Relaxed crystal structures

KNi2S2 (I4/mmm), relaxed in PBE:
{"group": "I4/mmm", "cell": {"a": 3.801, "c": 12.789}, "sites": [["K", "2a", 0, 0, 0], ["Ni", "4d", 0, 0.5, 0.25], ["S", "4e", 0, 0, 0.3468]]}

NiCr2S4 (C2/m), relaxed in PBE:
{"group": "I2/m", "cell": {"a": 5.746, "b": 3.405, "c": 10.955, "beta": 91.59}, "sites": [["Ni", "2a", 0, 0, 0], ["Cr", "4i", 0.965, 0, 0.2609], ["S", "4i", 0.345, 0, 0.3621], ["S", "4i", 0.3318, 0, 0.8863]]}

K2Cr2S5 (Fdd2), relaxed in PBE:
{"group": "Fdd2", "cell": {"a": 23.219, "b": 12.354, "c": 7.121}, "sites": [["K", "16b", 0.0375, 0.8504, 0.342], ["Cr", "16b", 0.0828, 0.0559, 0.8849], ["S", "8a", 0, 0, 0.0005], ["S", "16b", 0.1024, 0.1749, 0.1123], ["S", "16b", 0.0723, 0.1316, 0.6261]]}

K3Cr4S8 (R-3m), relaxed in PBE:
{"group": "R-3m", "cell": {"a": 7.591, "c": 18.694}, "sites": [["K", "9d", 0.5, 0, 0.5], ["Cr", "3b", 0, 0, 0.5], ["Cr", "9e", 0.5, 0, 0], ["S", "6c", 0, 0, 0.2727], ["S", "18h", 0.1955, 0.8045, 0.074]]}

K2Cr5S8 (R-3m), relaxed in PBE:
{"group": "R-3m", "cell": {"a": 7.079, "c": 21.926}, "sites": [["Cr", "3a", 0, 0, 0], ["K", "6c", 0, 0, 0.3321], ["Cr", "3b", 0, 0, 0.5], ["Cr", "9d", 0.5, 0, 0.5], ["S", "6c", 0, 0, 0.1061], ["S", "18h", 0.5003, 0.4997, 0.1086]]}

NiIn2S4 (Imma), relaxed in PBE:
{"group": "Imma", "cell": {"a": 7.589, "b": 7.459, "c": 10.512}, "sites": [["Ni", "4a", 0, 0, 0], ["In", "4d", 0.25, 0.25, 0.75], ["In", "4e", 0, 0.25, 0.3843], ["S", "8h", 0, 0.9909, 0.2293], ["S", "8i", 0.2087, 0.25, 0.9969]]}

K3CrS4 (Fmm2), relaxed in PBE:
{"group": "Fmm2", "cell": {"a": 9.772, "b": 11.946, "c": 7.847}, "sites": [["K", "4a", 0, 0, 0], ["K", "8b", 0.25, 0.25, 0.0884], ["Cr", "4a", 0, 0, 0.497], ["S", "8c", 0, 0.1514, 0.3467], ["S", "8d", 0.175, 0, 0.6573]]}

K3MnS4 (Fmm2), relaxed in PBE:
{"group": "Fmm2", "cell": {"a": 9.767, "b": 11.951, "c": 7.863}, "sites": [["K", "4a", 0, 0, 0], ["K", "8b", 0.25, 0.25, 0.0951], ["Mn", "4a", 0, 0, 0.4958], ["S", "8c", 0, 0.1508, 0.3483], ["S", "8d", 0.1734, 0, 0.6549]]}
